Relaxed surfaces of C3Hf2Zr2Hg2 (R-3m)

Miller indices refer to the conventional cell with roughly a = 3.3 Å, c = 45.0 Å. A slab's termination, or an adsorbate's site, needn't be the most stable one. Unless it was free, the lattice is the bulk crystal's, which may come from another functional.

A (0001) slab (3 C, 2 Hf, 2 Hg and 2 Zr atoms), relaxed in RPBE:
9
Lattice="3.3616 0 0 -1.6808 2.9112 0 0 0 27.6972" pbc="T T F"
Hg 0 0 7.522
Zr 0 1.941 9.958
C 1.681 0.97 11.108
Hf 0 0 12.559
C 0 1.941 13.849
Hf 1.681 0.97 15.138
C 0 0 16.59
Zr 0 1.941 17.74
Hg 1.681 0.97 20.175

A (0001) slab with O added as an adsorbate (12 C, 8 Hf, 8 Hg, 1 O and 8 Zr atoms), relaxed in RPBE with the first 20 atoms held:
37
Lattice="6.7232 0 0 -3.3616 5.8225 0 0 0 27.6972" pbc="T T F"
Hg 0 0 6.272
Hg 3.362 0 6.272
Hg -1.681 2.911 6.272
Hg 1.681 2.911 6.272
Zr 0 1.941 8.708
Zr 3.362 1.941 8.708
Zr -1.681 4.852 8.708
Zr 1.681 4.852 8.708
C 1.681 0.97 9.858
C 5.042 0.97 9.858
C 0 3.882 9.858
C 3.362 3.882 9.858
Hf 0 0 11.309
Hf 3.362 0 11.309
Hf -1.681 2.911 11.309
Hf 1.681 2.911 11.309
C 0 1.941 12.599
C 3.362 1.941 12.599
C -1.681 4.852 12.599
C 1.681 4.852 12.599
Hf 1.671 0.976 13.893
Hf 5.052 0.976 13.893
Hf 0 3.87 13.893
Hf 3.362 3.882 13.878
C 0 0.001 15.342
C 3.362 0 15.324
C -1.68 2.911 15.342
C 1.68 2.911 15.342
Zr 3.361 1.94 16.465
Zr -1.682 4.851 16.466
Zr 1.68 4.852 16.465
Zr 0 1.941 16.595
Hg 1.739 0.936 18.921
Hg 4.983 0.936 18.921
Hg 0 3.949 18.921
Hg 3.359 3.88 18.891
O 3.361 0 20.245

A (0001) slab with O added as an adsorbate (12 C, 8 Hf, 8 Hg, 1 O and 8 Zr atoms), relaxed in RPBE with the first 20 atoms held:
37
Lattice="6.7232 0 0 -3.3616 5.8225 0 0 0 27.6972" pbc="T T F"
Hg 0 0 6.272
Hg 3.362 0 6.272
Hg -1.681 2.911 6.272
Hg 1.681 2.911 6.272
Zr 0 1.941 8.708
Zr 3.362 1.941 8.708
Zr -1.681 4.852 8.708
Zr 1.681 4.852 8.708
C 1.681 0.97 9.858
C 5.042 0.97 9.858
C 0 3.882 9.858
C 3.362 3.882 9.858
Hf 0 0 11.309
Hf 3.362 0 11.309
Hf -1.681 2.911 11.309
Hf 1.681 2.911 11.309
C 0 1.941 12.599
C 3.362 1.941 12.599
C -1.681 4.852 12.599
C 1.681 4.852 12.599
Hf 1.681 0.968 13.887
Hf 5.042 0.97 13.888
Hf -0.002 3.883 13.887
Hf 3.364 3.883 13.887
C -1.681 2.917 15.334
C -3.357 5.82 15.334
C -0.005 5.82 15.334
C 1.681 2.911 15.355
Zr 0.003 1.942 16.497
Zr 3.359 1.942 16.497
Zr 1.681 4.849 16.497
Zr -1.681 4.852 16.463
Hg 1.681 0.932 18.907
Hg 5.042 0.97 18.872
Hg -0.033 3.901 18.907
Hg 3.394 3.901 18.907
O -1.681 4.852 20.198
